Relaxed structures: P63mc AlN(0001)A on Fm-3m Li2O(111)

4 cells of AlN(0001)A on 4 of Li2O(111), with [1-210] along [10-1]; the film is strained by +4.1% and +4.1% in the plane and −2.8% along its normal. The learned potential PET-MAD placed the film on the substrate, for up to three pairs of terminations. DFT then relaxed up to 6 Å on each side of the interface, with the rest of the substrate held and the rest of the film rigid, and the same atoms of each slab alone.

The interface (36 Al, 56 Li, 36 N and 28 O atoms), relaxed in r2SCAN+rVV10:
156
Lattice="6.4555 0 0 -3.2277 5.5906 0 0 0 53.76" pbc="T T F"
Li 0.002 1.861 6.945
Li 3.23 1.861 6.945
Li -1.612 4.657 6.945
Li 1.616 4.657 6.945
O -1.611 2.794 7.573
O 1.616 2.794 7.573
O -3.225 5.589 7.573
O 0.003 5.589 7.573
Li 1.618 0.932 8.231
Li 4.846 0.932 8.231
Li 0.004 3.727 8.231
Li 3.232 3.727 8.231
Li 1.614 2.793 9.543
Li 4.842 2.793 9.543
Li 0 5.588 9.543
Li 3.228 5.588 9.543
O 1.619 0.931 10.2
O 4.846 0.931 10.2
O 0.005 3.726 10.2
O 3.232 3.726 10.2
Li 0.001 1.862 10.847
Li 3.229 1.862 10.847
Li -1.613 4.657 10.847
Li 1.615 4.657 10.847
Li 1.614 0.932 12.152
Li 4.842 0.932 12.152
Li 0 3.727 12.152
Li 3.228 3.727 12.152
O 0 1.864 12.811
O 3.228 1.864 12.811
O -1.614 4.659 12.811
O 1.614 4.659 12.811
Li 0 0 13.47
Li 3.228 0 13.47
Li -1.614 2.795 13.47
Li 1.614 2.795 13.47
Li 0 1.864 14.788
Li 3.228 1.864 14.788
Li -1.614 4.659 14.788
Li 1.614 4.659 14.788
O 0 0 15.446
O 3.228 0 15.446
O -1.614 2.795 15.446
O 1.614 2.795 15.446
Li 1.614 0.932 16.105
Li 4.842 0.932 16.105
Li 0 3.727 16.105
Li 3.228 3.727 16.105
Li 0 0 17.423
Li 3.228 0 17.423
Li -1.614 2.795 17.423
Li 1.614 2.795 17.423
O 1.614 0.932 18.082
O 4.842 0.932 18.082
O 0 3.727 18.082
O 3.228 3.727 18.082
Li 0 1.864 18.741
Li 3.228 1.864 18.741
Li -1.614 4.659 18.741
Li 1.614 4.659 18.741
Li 3.253 3.714 20.043
Li 1.613 0.933 20.053
Li 4.847 0.969 20.056
Li -0.03 3.705 20.056
O 3.213 1.873 20.715
O 1.639 4.646 20.66
O -1.628 4.668 20.715
O 0.007 1.86 20.754
Li 1.61 2.81 21.32
Li 0.037 5.571 21.267
Li 3.215 5.589 21.322
Li 4.836 2.798 21.492
Li 1.619 4.659 22.579
Li 2.984 1.681 22.732
Li -1.575 4.955 22.733
Li 0.149 1.78 22.833
O 0.097 5.537 23.112
O -1.573 2.777 23.431
O 1.637 2.874 23.359
O 3.174 5.535 23.359
Li 3.285 3.696 23.703
Li 4.734 0.857 23.802
Li 0.016 3.863 23.803
Al 0.07 0.02 25.259
Al 1.635 2.731 25.26
Li 3.219 0.009 25.374
Al -1.542 2.758 25.356
N 4.97 0.945 25.713
N 1.558 0.967 25.747
N 0.056 3.615 25.714
N 3.27 3.706 25.683
Al 1.656 0.912 27.608
Al 4.886 0.897 27.583
Al 0.056 3.712 27.584
Al 3.264 3.71 27.628
N -1.575 2.777 28.112
N 1.666 2.782 28.138
N -3.186 5.559 28.139
N 0.045 5.569 28.124
Al -1.569 2.774 30.023
Al 1.659 2.776 30.036
Al -3.184 5.568 30.036
Al 0.046 5.569 30.026
N 1.659 0.91 30.554
N 4.887 0.91 30.554
N 0.045 3.706 30.554
N 3.273 3.706 30.554
Al 1.658 0.91 32.46
Al 4.885 0.91 32.46
Al 0.044 3.705 32.46
Al 3.271 3.705 32.46
N -1.57 2.774 32.971
N 1.658 2.774 32.971
N -3.184 5.569 32.971
N 0.044 5.569 32.971
Al -1.569 2.774 34.878
Al 1.659 2.774 34.878
Al -3.183 5.569 34.878
Al 0.045 5.569 34.878
N 1.659 0.91 35.389
N 4.887 0.91 35.389
N 0.045 3.706 35.389
N 3.273 3.706 35.389
Al 1.658 0.91 37.295
Al 4.885 0.91 37.295
Al 0.044 3.705 37.295
Al 3.271 3.705 37.295
N -1.57 2.774 37.807
N 1.658 2.774 37.807
N -3.184 5.569 37.807
N 0.044 5.569 37.807
Al -1.569 2.774 39.713
Al 1.659 2.774 39.713
Al -3.183 5.569 39.713
Al 0.045 5.569 39.713
N 1.659 0.91 40.225
N 4.887 0.91 40.225
N 0.045 3.706 40.225
N 3.273 3.706 40.225
Al 0.046 3.704 42.105
Al 1.652 0.904 42.164
Al 4.894 0.904 42.166
Al 3.274 3.713 42.165
N -1.548 2.784 42.578
N 1.64 2.784 42.574
N 0.045 5.544 42.579
N -3.182 5.568 42.557
Al 3.272 0.043 44.504
Al 1.72 2.735 44.495
Al 4.83 2.738 44.503
Al -3.184 5.566 44.537
N 1.655 0.905 44.822
N 4.89 0.905 44.822
N 3.273 3.706 44.821
N 0.049 3.701 45.03
Al 0.097 3.674 46.85

The strained slab of P63mc AlN(0001)A alone (36 Al and 36 N atoms), relaxed in r2SCAN+rVV10:
72
Lattice="6.4555 0 0 -3.2277 5.5906 0 0 0 34.56" pbc="T T F"
Al 0.048 0.01 6.656
Al -1.541 2.761 6.655
Al 1.636 2.759 6.656
N 1.564 0.968 6.81
N 4.988 0.969 6.809
N 0.048 3.593 6.81
N 3.275 3.707 6.792
Al 1.71 0.884 8.662
Al 4.842 0.884 8.663
Al 0.048 3.761 8.663
Al 3.276 3.707 8.786
N -1.575 2.78 9.185
N 1.671 2.78 9.185
N -3.18 5.559 9.185
N 0.048 5.57 9.249
Al -1.56 2.771 11.11
Al 1.656 2.771 11.11
Al -3.179 5.577 11.11
Al 0.048 5.57 11.128
N 1.662 0.911 11.617
N 4.89 0.911 11.617
N 0.048 3.706 11.617
N 3.276 3.706 11.617
Al 1.661 0.911 13.523
Al 4.889 0.911 13.523
Al 0.047 3.706 13.523
Al 3.275 3.706 13.523
N -1.567 2.775 14.034
N 1.661 2.775 14.034
N -3.18 5.57 14.034
N 0.047 5.57 14.034
Al -1.566 2.775 15.94
Al 1.662 2.775 15.94
Al -3.179 5.57 15.94
Al 0.048 5.57 15.94
N 1.662 0.911 16.452
N 4.89 0.911 16.452
N 0.048 3.706 16.452
N 3.276 3.706 16.452
Al 1.661 0.911 18.358
Al 4.889 0.911 18.358
Al 0.047 3.706 18.358
Al 3.275 3.706 18.358
N -1.567 2.775 18.869
N 1.661 2.775 18.869
N -3.18 5.57 18.869
N 0.047 5.57 18.869
Al -1.566 2.775 20.775
Al 1.662 2.775 20.775
Al -3.179 5.57 20.775
Al 0.048 5.57 20.775
N 1.662 0.911 21.287
N 4.89 0.911 21.287
N 0.048 3.706 21.287
N 3.276 3.706 21.287
Al 1.656 0.905 23.227
Al 4.898 0.905 23.228
Al 0.049 3.705 23.167
Al 3.277 3.714 23.227
N -1.544 2.785 23.641
N 1.644 2.784 23.636
N 0.049 5.545 23.641
N -3.179 5.569 23.62
Al 3.276 0.043 25.566
Al 1.723 2.736 25.558
Al 4.833 2.739 25.565
Al -3.18 5.567 25.6
N 1.658 0.905 25.884
N 4.893 0.906 25.884
N 3.276 3.707 25.884
N 0.053 3.702 26.093
Al 0.101 3.675 27.913
